Relaxed point defects in Hg2TeO5 (Pna21)

Each is one defect in a periodic cell, named by the atoms that it adds and removes. Nearby atoms may have rearranged, and its site needn't be the most stable one. Unless it was free, the lattice is the bulk crystal's, which may come from another functional.

O in place of one Te atom (Hg16O41Te7, charge -2), loosely relaxed in r2SCAN:
64
Lattice="7.3801 -5.9144 0 7.3801 5.9144 0 0 0 10.0066" pbc="T T T"
O 8.831 2.642 0.791
O 9.351 -3.867 0.932
O 5.219 0.169 1.079
O 12.838 0.34 1.071
O 6.387 3.673 1.585
O 6.229 -2.459 1.67
Te 4.554 -1.501 1.712
Te 8.242 4.258 1.669
Te 12.035 -1.265 1.762
O 2.703 -0.894 1.77
O 10.309 -0.438 1.79
O 8.042 -1.352 2.301
O 11.354 2.655 2.298
O 4.057 2.908 2.356
O 0.386 -0.108 2.645
O 7.726 -0.106 2.608
Hg 9.601 1.322 2.936
Hg 2.038 1.444 3.018
Hg 5.937 -4.21 3.083
O 8.433 3.307 3.331
O 8.299 -2.099 3.429
Hg 5.459 1.764 3.39
O 4.852 -0.851 3.495
O 12.423 -0.742 3.556
O 6.786 1.074 4.821
O 6.75 -4.919 4.917
O 10.087 -3.573 4.853
O 10.352 2.047 4.92
Hg 7.453 4.668 4.918
Hg 3.696 -1.718 5.104
Hg 11.171 -1.514 5.174
Hg 7.302 -1.209 5.195
O 2.111 -0.154 5.689
O 9.483 -0.271 6.045
O 5.886 3.376 5.969
O 5.821 -2.66 6.149
O 4.53 0.934 6.284
Te 2.651 1.453 6.553
Te 6.324 1.654 6.625
Te 6.358 -4.395 6.696
O 11.921 0.771 6.694
Te 10.028 1.438 6.672
O 8.211 2.212 6.782
O 8.203 -3.735 6.861
O 6.805 -0.146 7.137
O 14.349 -0.23 7.239
O 10.645 -2.75 7.291
O 10.6 3.211 7.254
O 2.68 0.656 8.256
O 6.027 2.097 8.45
Hg 9.258 -1.695 8.467
Hg 5.593 -1.308 8.465
Hg 13.091 -1.282 8.525
O 9.884 0.86 8.486
Hg 9.298 4.272 8.507
O 6.07 -3.91 8.55
O 7.686 -1.067 9.614
Hg 7.701 -4.128 9.831
O 4.182 -2.039 9.865
O 11.653 -1.861 9.938
Hg 7.753 0.994 9.938
Hg 11.375 1.525 9.925
Hg 3.952 1.654 9.897
O 8.001 5.063 9.943

O in place of one Te atom (Hg16O41Te7, charge -4), loosely relaxed in r2SCAN:
64
Lattice="7.3801 -5.9144 0 7.3801 5.9144 0 0 0 10.0066" pbc="T T T"
Hg 7.793 0.937 0.094
Hg 11.313 1.545 0.071
O 9.341 -3.798 0.938
O 13 0.289 0.939
O 8.808 2.641 0.924
O 5.23 0.169 1.086
O 10.503 -0.253 1.546
O 6.2 -2.496 1.64
Te 4.589 -1.537 1.697
Te 12.094 -1.232 1.658
O 2.736 -0.836 1.725
O 6.445 3.674 1.687
Te 8.288 4.324 1.714
O 11.22 2.696 2.329
O 4.036 2.982 2.327
O 8.415 -1.412 2.362
O 7.857 -0.154 2.553
O 0.388 0.014 2.568
Hg 9.305 -4.355 3.051
Hg 5.758 -4.199 3.106
Hg 9.397 1.22 3.22
Hg 5.388 1.822 3.394
O 4.836 -0.873 3.504
O 12.398 -0.718 3.503
O 8.521 3.537 3.458
O 8.638 -1.975 3.66
O 6.69 1.057 4.788
O 2.956 2.185 4.843
O 6.703 -4.91 4.897
Hg 3.419 -1.69 4.944
Hg 10.904 -1.47 4.923
Hg 6.98 -1.285 4.892
O 10.482 2.003 4.939
Hg 7.261 4.667 4.899
O 2.056 -0.161 5.788
O 5.815 3.3 6.023
O 9.488 -0.252 6.09
O 5.741 -2.685 6.153
O 4.536 0.816 6.488
Te 2.681 1.441 6.597
Te 6.352 1.586 6.644
Te 6.363 -4.383 6.693
Te 10.068 1.431 6.714
O 8.236 2.196 6.671
O 8.217 -3.71 6.752
O 11.937 0.743 6.757
O 6.855 -0.215 7.054
O 14.373 -0.226 7.195
O 10.584 3.223 7.245
O 10.636 -2.751 7.279
O 2.575 0.704 8.322
Hg 9.24 -1.699 8.43
Hg 5.614 -1.316 8.419
Hg 5.736 4.578 8.436
O 6.089 -3.903 8.535
O 9.868 0.897 8.517
O 6.138 2.036 8.469
Hg 9.306 4.227 8.535
O 7.692 -1.084 9.595
O 4.185 -2.029 9.832
Hg 7.663 -4.072 9.886
O 11.771 -1.979 9.882
Hg 3.928 1.587 9.943
O 8.018 5.027 9.941

O in place of one Te atom (Hg16O41Te7, charge -1, atomic moments summing to 0.9 μB), loosely relaxed in r2SCAN:
64
Lattice="7.3801 -5.9144 0 7.3801 5.9144 0 0 0 10.0066" pbc="T T T"
O 8.844 2.649 0.818
O 9.376 -3.909 0.903
O 5.22 0.197 1.066
O 12.835 0.341 1.067
O 6.219 -2.475 1.649
O 6.39 3.683 1.572
Te 4.556 -1.47 1.697
Te 8.24 4.278 1.668
Te 12.032 -1.269 1.756
O 2.706 -0.873 1.759
O 10.312 -0.448 1.803
O 8.05 -1.381 2.302
O 11.37 2.68 2.28
O 4.063 2.881 2.322
O 7.715 -0.162 2.619
O 0.394 -0.052 2.598
Hg 9.606 1.314 2.957
Hg 5.904 -4.229 3.089
Hg 2.048 1.386 3.069
O 8.435 3.36 3.343
O 8.311 -2.143 3.404
Hg 5.465 1.775 3.399
O 4.85 -0.837 3.483
O 12.446 -0.773 3.556
O 6.775 1.074 4.845
O 6.758 -4.932 4.907
O 10.137 -3.584 4.856
O 10.312 2.053 4.931
Hg 7.43 4.664 4.92
Hg 3.676 -1.724 5.07
Hg 11.167 -1.498 5.164
Hg 7.305 -1.208 5.168
O 2.118 -0.159 5.747
O 5.877 3.366 6.019
O 5.823 -2.667 6.111
O 9.482 -0.283 6.061
O 4.527 0.913 6.347
Te 2.654 1.466 6.569
Te 6.359 -4.39 6.683
O 11.918 0.775 6.688
Te 10.023 1.431 6.688
Te 6.319 1.642 6.651
O 8.209 -3.724 6.846
O 8.201 2.191 6.834
O 6.805 -0.17 7.152
O 14.353 -0.221 7.238
O 10.644 -2.744 7.308
O 10.601 3.206 7.259
O 2.669 0.691 8.306
Hg 9.242 -1.669 8.446
Hg 5.545 -1.294 8.422
O 6.081 -3.894 8.538
Hg 13.07 -1.262 8.508
O 9.894 0.839 8.501
O 6.024 2.065 8.496
Hg 9.29 4.273 8.489
O 7.663 -1.038 9.597
Hg 7.708 -4.173 9.799
Hg 3.997 1.696 9.846
O 4.19 -2.024 9.85
O 11.648 -1.864 9.921
Hg 11.384 1.541 9.925
O 8.009 5.064 9.927
Hg 7.753 1.027 9.967

O in place of one Te atom (Hg16O41Te7, charge -3, atomic moments summing to 0.9 μB), loosely relaxed in r2SCAN:
64
Lattice="7.3801 -5.9144 0 7.3801 5.9144 0 0 0 10.0066" pbc="T T T"
Hg 7.78 0.971 0.011
Hg 11.342 1.537 0.007
O 8.817 2.651 0.832
O 9.35 -3.811 0.899
O 12.886 0.315 1.032
O 5.217 0.16 1.076
O 6.2 -2.498 1.579
O 6.404 3.674 1.605
Te 4.564 -1.532 1.698
Te 12.048 -1.265 1.724
O 2.71 -0.865 1.749
O 10.369 -0.393 1.691
Te 8.25 4.295 1.688
O 8.142 -1.342 2.322
O 11.281 2.675 2.319
O 4.059 2.907 2.336
O 7.765 -0.081 2.639
O 0.387 -0.034 2.599
Hg 2.026 1.476 2.993
Hg 5.946 -4.159 3.054
Hg 9.585 1.274 3.053
Hg 5.452 1.745 3.364
O 8.435 3.401 3.37
O 8.344 -2.103 3.485
O 4.863 -0.864 3.484
O 12.401 -0.748 3.538
O 10.141 -3.613 4.842
O 6.764 1.097 4.827
O 6.703 -4.922 4.905
Hg 7.401 4.674 4.902
O 10.362 2.045 4.95
Hg 3.675 -1.713 5.078
Hg 11.147 -1.521 5.149
Hg 7.284 -1.198 5.154
O 2.102 -0.167 5.704
O 5.86 3.367 6.018
O 5.795 -2.666 6.147
O 9.491 -0.269 6.056
O 4.525 0.895 6.323
Te 2.649 1.443 6.553
Te 6.318 1.634 6.642
Te 6.347 -4.391 6.692
O 11.916 0.752 6.708
Te 10.034 1.432 6.704
O 8.197 -3.728 6.822
O 8.208 2.197 6.791
O 6.813 -0.173 7.113
O 14.36 -0.223 7.219
O 10.638 -2.759 7.28
O 10.595 3.209 7.261
O 2.641 0.666 8.263
O 6.055 -3.917 8.543
Hg 9.265 -1.703 8.462
Hg 5.607 -1.319 8.47
Hg 13.111 -1.285 8.511
O 9.893 0.858 8.509
O 6.035 2.057 8.467
Hg 9.299 4.249 8.524
O 7.702 -1.065 9.608
Hg 7.676 -4.093 9.839
O 4.151 -2.026 9.838
O 11.694 -1.904 9.908
Hg 3.949 1.619 9.898
O 8.003 5.058 9.937

O in place of one Te atom (Hg16O41Te7, charge +1, atomic moments summing to 0.9 μB), loosely relaxed in r2SCAN:
64
Lattice="7.3801 -5.9144 0 7.3801 5.9144 0 0 0 10.0066" pbc="T T T"
Hg 11.113 1.424 0.046
Hg 7.325 -4.405 0.198
Hg 7.603 1.092 0.253
O 5.241 0.145 1.01
O 8.877 2.714 0.951
O 12.749 0.297 1.058
O 9.006 -2.99 1.395
O 6.266 -2.499 1.626
Te 4.609 -1.576 1.582
O 2.786 -0.797 1.561
O 10.35 -0.526 1.646
Te 8.325 4.451 1.61
Te 12.052 -1.378 1.68
O 6.505 3.762 1.692
O 8.674 -1.931 2.074
O 0.501 0.381 2.121
O 11.23 2.618 2.162
O 4.071 2.75 2.151
O 7.579 0.643 2.326
Hg 5.475 1.543 3.195
Hg 5.365 -4.257 3.336
O 8.691 -2.198 3.432
O 4.856 -0.995 3.416
Hg 9.154 1.364 3.387
O 8.608 3.994 3.442
O 12.365 -0.926 3.526
Hg 1.837 1.172 3.522
O 6.707 -4.967 4.787
Hg 7.072 -1.287 4.788
O 10.506 1.993 4.815
O 6.55 0.895 4.911
O 3.172 1.942 4.914
Hg 3.527 -1.555 5.016
Hg 7.214 4.512 5.008
Hg 11.081 -1.601 5.111
O 5.827 -2.685 5.982
O 9.532 -0.261 6.012
O 2.192 -0.25 6.185
O 5.845 3.222 6.219
O 8.3 -3.697 6.514
O 8.29 2.165 6.499
Te 6.453 -4.366 6.617
Te 10.115 1.429 6.642
O 11.979 0.801 6.733
Te 6.457 1.512 6.748
Te 2.728 1.478 6.754
O 4.595 0.857 7.001
O 6.982 -0.311 7.139
O 14.375 -0.228 7.137
O 10.616 -2.613 7.216
O 10.63 3.215 7.161
Hg 9.171 -1.564 8.32
Hg 5.598 -1.39 8.327
O 6.312 -3.762 8.426
Hg 13.077 -1.273 8.404
Hg 9.306 4.3 8.377
O 9.775 0.909 8.459
O 2.36 1.08 8.58
O 6.522 2.014 8.605
O 7.599 -0.997 9.6
O 4.234 -2.106 9.749
O 11.795 -2.006 9.846
O 7.986 5.033 9.817
Hg 3.959 1.588 9.94

Hg in place of one O atom (Hg17O39Te8, charge +2), loosely relaxed in r2SCAN:
64
Lattice="7.3801 -5.9144 0 7.3801 5.9144 0 0 0 10.0066" pbc="T T T"
Hg 7.467 -4.505 0.049
Hg 11.23 1.515 0.036
Hg 3.832 1.596 0.054
O 9.013 -2.983 0.766
O 5.397 0.115 0.865
O 12.684 0.277 1.145
O 9.001 2.771 1.136
O 6.589 -2.271 1.647
Te 4.711 -1.496 1.634
O 2.897 -0.687 1.646
Te 12.117 -1.429 1.731
Te 8.446 4.524 1.723
O 10.243 -0.757 1.792
O 6.594 3.775 1.751
Te 8.457 -1.583 1.885
O 4.161 2.665 2.138
O 0.496 0.39 2.177
O 4.105 -3.209 2.266
O 7.827 0.17 2.26
Hg 5.435 -4.296 3.438
O 4.977 -0.876 3.42
Hg 9.118 1.337 3.415
Hg 5.432 1.582 3.375
Hg 1.781 1.237 3.541
O 8.714 4.02 3.53
O 8.656 -2.233 3.603
O 12.342 -0.981 3.561
O 6.764 -5.06 4.838
O 6.738 0.907 4.844
Hg 3.496 -1.541 4.869
O 3.112 1.971 4.909
O 10.362 2.078 4.885
Hg 7.164 4.409 4.975
Hg 11.004 -1.618 5.14
Hg 7.344 -1.372 5.131
O 5.803 -2.788 5.972
O 9.476 -0.265 6.028
O 2.13 -0.291 6.101
O 5.775 3.167 6.091
Te 6.43 -4.46 6.644
O 11.943 0.719 6.643
O 8.273 -3.757 6.672
O 4.564 0.679 6.705
Te 2.726 1.408 6.724
Te 10.082 1.405 6.683
Te 6.372 1.466 6.655
O 8.218 2.146 6.775
O 6.899 -0.319 7.179
O 14.348 -0.319 7.19
O 10.613 3.177 7.228
O 10.695 -2.762 7.263
Hg 5.201 -1.631 7.953
Hg 1.898 -1.485 8.287
O 6.15 -3.905 8.448
Hg 12.945 -1.219 8.406
Hg 9.37 -1.609 8.466
O 9.875 0.814 8.502
O 2.483 0.864 8.537
O 6.038 1.902 8.51
Hg 7.251 -0.492 9.574
Hg 7.572 2.285 9.76
O 4.318 -2.157 9.877
O 11.761 -1.975 9.895
O 8.034 5.006 9.9

Hg in place of one O atom (Hg17O39Te8, charge +4), loosely relaxed in r2SCAN:
64
Lattice="7.3801 -5.9144 0 7.3801 5.9144 0 0 0 10.0066" pbc="T T T"
Hg 11.135 1.537 0.008
Hg 7.338 -4.695 0.127
O 8.916 -3.286 0.989
O 5.276 0.248 1.041
O 12.605 0.228 1.018
Te 8.299 -1.598 1.325
O 8.711 2.431 1.277
O 10.06 -0.765 1.402
O 6.484 -2.238 1.539
Te 4.608 -1.445 1.573
O 2.734 -0.853 1.571
Te 11.974 -1.437 1.68
Te 8.305 4.297 1.74
O 6.425 3.743 1.885
O 4.089 -3.231 2.089
O 0.387 0.192 2.191
O 3.93 2.757 2.211
O 8.151 -0.878 3.099
Hg 5.295 1.636 3.326
O 4.819 -0.905 3.397
Hg 1.727 1.167 3.402
Hg 8.798 1.459 3.398
Hg 12.675 1.589 3.421
O 11.906 -0.764 3.456
O 8.681 3.835 3.537
Hg 9.998 -1.534 4.326
O 6.759 0.84 4.64
Hg 6.83 -1.525 4.735
O 10.433 1.856 4.807
O 2.855 2.206 4.774
O 6.602 -5.008 4.934
Hg 3.545 -1.699 4.931
Hg 7.54 4.643 5.197
O 5.863 3.088 5.54
O 2.111 -0.143 5.84
O 5.768 -2.681 6.093
Hg 12 -1.226 6.164
O 9.578 -0.3 6.188
O 4.54 0.785 6.377
Te 6.38 1.47 6.453
O 8.203 2.215 6.472
Te 2.706 1.463 6.616
Te 10.021 1.503 6.639
Te 6.462 -4.326 6.744
O 8.271 -3.64 6.67
O 11.936 0.852 6.838
O 10.606 3.294 7.028
O 6.933 -0.239 7.089
O 10.677 -2.774 7.315
O 14.408 -0.21 7.287
Hg 9.165 -1.526 8.18
O 6.057 2.141 8.212
Hg 5.59 -1.225 8.331
Hg 2.095 -1.544 8.419
O 2.524 0.783 8.39
O 6.239 -3.767 8.535
O 9.696 1.12 8.479
Hg 5.876 4.678 8.708
O 4.297 -1.998 9.747
O 7.896 -0.728 9.731
Hg 7.524 1.763 9.652
O 11.816 -2.104 9.884
Hg 3.859 1.57 9.921
O 8.002 4.735 9.899

Hg in place of one O atom (Hg17O39Te8, charge -2), loosely relaxed in r2SCAN:
64
Lattice="7.3801 -5.9144 0 7.3801 5.9144 0 0 0 10.0066" pbc="T T T"
Hg 7.358 -4.593 0.061
Hg 3.753 1.658 0.116
O 5.295 0.257 0.975
O 8.927 2.701 0.998
O 8.907 -3.275 1.051
O 12.594 0.332 1.117
Te 4.615 -1.378 1.621
O 10.162 -0.796 1.633
O 6.443 -2.196 1.656
Te 8.331 -1.57 1.657
Te 12.059 -1.384 1.724
O 2.772 -0.702 1.651
Te 8.344 4.373 1.686
O 6.488 3.732 1.759
O 4.033 -3.124 2.178
O 7.757 0.206 2.177
O 4.097 2.747 2.205
O 0.388 0.223 2.279
Hg 5.405 -4.294 3.307
O 4.785 -0.782 3.424
Hg 9.07 1.244 3.423
Hg 1.822 1.308 3.374
Hg 5.449 1.683 3.424
O 8.519 -2.095 3.47
O 12.234 -0.806 3.522
O 8.601 3.776 3.488
Hg 6.674 -1.497 4.499
O 3.244 1.94 4.738
O 6.772 0.822 4.821
O 6.706 -4.841 4.855
Hg 3.39 -1.747 4.944
O 10.418 1.916 4.856
Hg 7.408 4.783 5.057
Hg 11.232 -1.681 5.227
O 5.419 -2.612 5.921
O 5.973 3.163 5.874
O 9.501 -0.33 5.972
O 2.205 -0.381 6.107
Hg 8.28 -2.288 6.635
O 4.647 0.692 6.636
Te 6.459 1.493 6.628
O 8.292 2.159 6.637
Te 6.223 -4.269 6.72
O 11.924 0.664 6.681
Te 10.059 1.335 6.696
Te 2.833 1.389 6.69
O 14.409 -0.106 7.191
O 11.063 -2.685 7.323
O 7.013 -0.233 7.285
O 10.648 3.02 7.351
Hg 5.857 4.458 8.317
Hg 5.592 -1.234 8.423
O 6.223 2.114 8.434
Hg 9.323 4.35 8.35
O 9.818 0.731 8.505
O 5.903 -3.849 8.625
O 2.63 0.768 8.557
Hg 9.854 -1.616 8.765
O 4.24 -1.947 9.821
O 8.069 -1.026 9.844
O 11.866 -1.979 9.908
O 7.977 4.992 9.886
Hg 7.497 1.278 9.999
Hg 11.143 1.677 9.988

Hg in place of one O atom (Hg17O39Te8, charge +3, atomic moments summing to 0.8 μB), loosely relaxed in r2SCAN:
64
Lattice="7.3801 -5.9144 0 7.3801 5.9144 0 0 0 10.0066" pbc="T T T"
Hg 11.243 1.528 0.032
Hg 7.425 -4.549 0.063
Hg 3.77 1.635 0.081
O 8.943 -2.732 0.47
O 5.34 0.15 0.905
O 12.683 0.277 1.157
O 9.018 2.78 1.159
O 6.612 -2.201 1.523
Te 4.691 -1.495 1.64
Te 12.134 -1.434 1.748
O 2.896 -0.677 1.675
Te 8.449 4.536 1.732
O 10.256 -0.755 1.83
O 6.605 3.772 1.776
Te 8.475 -1.554 1.88
O 7.898 -5.484 2.149
O 7.847 0.206 2.131
O 4.143 2.664 2.147
O 4.128 -3.222 2.265
O 5.008 -0.917 3.432
Hg 9.12 1.378 3.356
Hg 5.408 1.543 3.389
Hg 5.434 -4.308 3.457
O 8.718 4.06 3.545
O 8.624 -2.28 3.56
O 12.351 -0.986 3.578
Hg 1.781 1.203 3.582
O 6.773 -5.069 4.846
Hg 3.495 -1.56 4.869
O 6.745 0.863 4.863
O 3.131 1.941 4.924
O 10.353 2.045 4.878
Hg 7.16 4.393 4.986
Hg 7.346 -1.39 5.145
Hg 11.035 -1.653 5.155
O 5.812 -2.794 5.963
O 9.481 -0.316 6.046
O 2.154 -0.308 6.125
O 5.784 3.139 6.085
Te 6.448 -4.464 6.653
O 8.29 -3.766 6.673
O 4.591 0.646 6.736
O 11.947 0.713 6.666
Te 2.744 1.4 6.747
Te 10.077 1.369 6.674
Te 6.39 1.451 6.672
O 8.229 2.127 6.772
O 6.957 -0.332 7.247
O 14.354 -0.322 7.206
O 10.71 -2.776 7.272
O 10.592 3.125 7.253
Hg 5.137 -1.662 7.903
Hg 1.875 -1.486 8.267
O 6.18 -3.868 8.449
Hg 12.95 -1.228 8.414
Hg 9.42 -1.522 8.479
O 9.854 0.763 8.519
O 6.06 1.919 8.52
O 2.492 0.845 8.557
Hg 7.057 -0.413 9.55
Hg 7.603 2.305 9.763
O 4.3 -2.143 9.879
O 11.77 -1.969 9.914
O 8.033 4.99 9.909

Hg in place of one O atom (Hg17O39Te8, charge -1, atomic moments summing to 0.8 μB), loosely relaxed in r2SCAN:
64
Lattice="7.3801 -5.9144 0 7.3801 5.9144 0 0 0 10.0066" pbc="T T T"
Hg 7.387 -4.585 0.048
Hg 3.751 1.657 0.127
O 5.292 0.25 0.991
O 8.922 2.702 0.995
O 8.909 -3.278 1.063
O 12.609 0.338 1.105
Te 4.623 -1.392 1.625
O 10.173 -0.793 1.627
O 2.778 -0.723 1.643
O 6.454 -2.197 1.668
Te 8.343 -1.567 1.665
Te 12.067 -1.376 1.707
O 6.49 3.738 1.736
Te 8.344 4.371 1.681
O 4.041 -3.141 2.177
O 7.765 0.214 2.172
O 4.105 2.754 2.186
O 0.4 0.22 2.273
Hg 5.402 -4.299 3.313
O 4.78 -0.796 3.432
Hg 9.066 1.231 3.435
Hg 1.836 1.294 3.364
Hg 5.438 1.69 3.418
O 8.53 -2.077 3.481
O 12.242 -0.81 3.51
O 8.592 3.774 3.485
Hg 6.676 -1.468 4.487
O 3.231 1.941 4.737
O 6.75 0.851 4.83
O 6.708 -4.834 4.863
Hg 3.389 -1.769 4.94
O 10.409 1.896 4.868
Hg 7.423 4.775 5.064
Hg 11.208 -1.685 5.192
O 5.435 -2.615 5.931
O 5.963 3.197 5.914
O 9.484 -0.343 5.982
O 2.215 -0.42 6.12
Hg 8.246 -2.293 6.617
O 4.642 0.706 6.64
Te 6.446 1.516 6.639
O 8.285 2.161 6.643
Te 6.198 -4.273 6.7
O 11.914 0.655 6.685
Te 10.041 1.322 6.708
Te 2.818 1.363 6.69
O 14.418 -0.071 7.183
O 11.012 -2.663 7.297
O 7.004 -0.208 7.291
O 10.651 3.003 7.351
Hg 5.857 4.495 8.324
Hg 5.598 -1.213 8.432
O 6.215 2.134 8.444
Hg 9.36 4.326 8.388
O 9.816 0.721 8.515
O 5.952 -3.829 8.587
O 2.642 0.761 8.569
Hg 9.824 -1.645 8.757
O 4.268 -1.97 9.823
O 8.077 -1.03 9.85
O 11.863 -1.961 9.888
O 7.985 4.995 9.878
Hg 7.489 1.279 9.998
Hg 11.14 1.664 9.992

Hg in place of one Te atom (Hg17O40Te7, charge -4), loosely relaxed in r2SCAN:
64
Lattice="7.3801 -5.9144 0 7.3801 5.9144 0 0 0 10.0066" pbc="T T T"
Hg 7.522 1.192 0.051
Hg 3.736 1.619 0.141
Hg 11.118 1.484 0.156
O 8.953 2.836 0.83
O 5.212 0.15 0.944
O 12.855 0.332 1.001
O 9.17 -3.683 1.073
O 6.236 -2.441 1.649
Te 4.598 -1.526 1.644
O 6.521 3.72 1.623
Te 8.353 4.431 1.631
Te 12.138 -1.293 1.707
O 2.79 -0.726 1.662
Hg 8.412 -1.546 1.75
O 10.467 -0.427 1.788
O 7.577 0.658 2.254
O 11.235 2.695 2.284
O 4.128 2.893 2.31
O 0.346 0.146 2.364
Hg 5.593 1.568 3.137
Hg 9.109 -4.456 3.325
Hg 5.454 -4.226 3.3
O 4.85 -0.876 3.438
Hg 9.095 1.342 3.42
O 8.609 3.791 3.437
O 12.483 -0.842 3.561
O 8.768 -2.164 3.868
O 6.735 -4.911 4.832
Hg 10.841 -1.653 4.812
O 6.67 0.934 4.897
O 3.158 1.895 4.868
O 10.439 2.015 4.876
Hg 7.202 4.562 4.902
Hg 3.531 -1.603 4.976
Hg 7.33 -1.311 5.109
O 2.101 -0.292 6.023
O 5.785 -2.697 6.104
O 9.534 -0.247 6.066
O 5.8 3.236 6.066
Te 6.38 -4.396 6.652
O 8.25 -3.767 6.701
O 4.583 0.739 6.746
O 11.945 0.748 6.658
Te 2.732 1.385 6.668
Te 10.094 1.428 6.691
Te 6.385 1.545 6.679
O 8.265 2.199 6.652
O 14.331 -0.269 7.124
O 10.647 -2.744 7.191
O 6.945 -0.227 7.194
O 10.634 3.204 7.21
Hg 9.276 -1.709 8.364
Hg 13.056 -1.314 8.41
O 2.515 0.808 8.441
Hg 9.312 4.268 8.448
O 6.078 -3.953 8.484
Hg 5.669 -1.354 8.47
O 9.854 0.891 8.496
O 6.231 2.107 8.493
O 7.839 -1.046 9.622
O 4.21 -2.082 9.814
O 8.014 5.113 9.849
Hg 7.577 -4.213 9.919
O 11.756 -1.954 9.9

Hg in place of one Te atom (Hg17O40Te7, charge -3, atomic moments summing to 0.9 μB), relaxed in r2SCAN:
64
Lattice="7.3801 -5.9144 0 7.3801 5.9144 0 0 0 10.0066" pbc="T T T"
Hg 7.483 1.251 0.031
Hg 11.137 1.478 0.143
Hg 3.73 1.654 0.148
O 8.946 2.82 0.844
O 5.208 0.169 0.979
O 12.869 0.322 1
O 9.105 -3.559 1.112
Te 4.591 -1.523 1.647
O 2.785 -0.716 1.649
O 6.535 3.708 1.63
Te 8.357 4.428 1.634
O 6.221 -2.45 1.653
Hg 8.395 -1.539 1.725
Te 12.153 -1.306 1.706
O 10.489 -0.442 1.785
O 7.667 0.534 2.202
O 0.371 0.169 2.346
O 11.225 2.697 2.279
O 4.155 2.851 2.281
Hg 5.571 1.532 3.187
Hg 5.449 -4.231 3.291
Hg 9.132 -4.509 3.361
O 4.836 -0.881 3.448
Hg 9.127 1.335 3.389
O 8.61 3.788 3.438
O 12.496 -0.864 3.558
O 8.764 -2.109 3.753
O 6.737 -4.898 4.83
Hg 10.871 -1.613 4.848
O 6.695 0.884 4.885
O 3.111 1.972 4.882
O 10.426 2.012 4.877
Hg 7.213 4.571 4.911
Hg 3.522 -1.612 4.993
Hg 7.298 -1.377 5.075
O 2.107 -0.262 6.036
O 5.806 3.203 6.029
O 5.783 -2.686 6.101
O 9.522 -0.269 6.062
Te 6.379 -4.394 6.652
O 8.249 -3.746 6.714
O 4.576 0.742 6.716
O 11.941 0.752 6.651
Te 2.727 1.408 6.687
Te 10.085 1.416 6.688
Te 6.389 1.526 6.669
O 8.257 2.176 6.654
O 14.326 -0.272 7.114
O 10.657 -2.728 7.211
O 6.943 -0.243 7.227
O 10.619 3.199 7.207
Hg 9.307 -1.689 8.396
Hg 13.057 -1.313 8.401
Hg 9.308 4.268 8.443
O 6.079 -3.945 8.478
Hg 5.622 -1.333 8.45
O 2.523 0.838 8.474
O 9.852 0.879 8.495
O 6.206 2.106 8.478
O 7.894 -1.025 9.699
O 4.213 -2.074 9.81
Hg 7.545 -4.257 9.949
O 11.767 -1.957 9.896
O 8.019 5.113 9.85

Te in place of one O atom (Hg16O39Te9, charge +2), loosely relaxed in r2SCAN:
64
Lattice="7.3801 -5.9144 0 7.3801 5.9144 0 0 0 10.0066" pbc="T T T"
Hg 7.641 1.335 0.092
Hg 3.742 1.638 0.102
Hg 7.395 -4.66 0.159
O 8.972 -3.061 0.869
O 12.63 0.221 1.045
O 5.177 0.295 1.119
O 8.963 2.639 1.129
O 6.627 -2.024 1.279
Te 4.652 -1.441 1.631
Te 12.083 -1.437 1.74
O 6.499 3.658 1.718
Te 8.358 4.329 1.724
O 2.799 -0.813 1.803
O 10.178 -0.775 1.806
Te 8.445 -1.636 1.952
O 4.242 -3.26 2.119
O 0.421 0.219 2.221
O 4.062 2.735 2.267
O 7.802 0.09 2.385
Hg 9.148 1.321 3.443
Hg 5.418 1.554 3.364
Hg 5.441 -4.248 3.471
O 5.047 -1.05 3.462
O 12.326 -0.845 3.525
Hg 1.768 1.149 3.497
O 8.573 3.798 3.539
O 8.443 -2.401 3.62
Hg 3.433 -1.556 4.817
O 6.753 0.897 4.836
O 10.535 2.066 4.827
O 6.758 -4.877 4.934
O 3.056 1.949 4.893
Hg 7.233 4.708 4.995
Hg 11.075 -1.68 5.116
Hg 7.199 -1.356 5.098
O 9.554 -0.245 5.876
O 5.811 3.236 5.854
O 2.147 -0.324 6.078
O 5.823 -2.654 6.239
O 8.328 2.267 6.522
O 4.669 0.683 6.615
Te 10.139 1.388 6.611
Te 6.477 1.654 6.601
O 11.989 0.758 6.696
Te 2.714 1.385 6.711
Te 6.422 -4.364 6.79
O 8.311 -3.747 6.794
O 7.202 -0.091 7.142
O 10.837 -2.851 7.223
O 14.372 -0.249 7.243
O 10.571 3.153 7.25
Hg 4.557 -1.056 7.965
Hg 9.027 4.085 8.341
Hg 13.038 -1.332 8.429
O 9.872 0.809 8.424
O 6.25 2.217 8.372
Hg 9.647 -1.656 8.541
O 2.628 0.705 8.49
O 6.149 -3.9 8.609
Te 7.134 -1.003 8.908
O 4.212 -2.04 9.879
O 11.702 -2.022 9.899
Hg 11.242 1.599 9.946
O 8.003 4.915 9.921
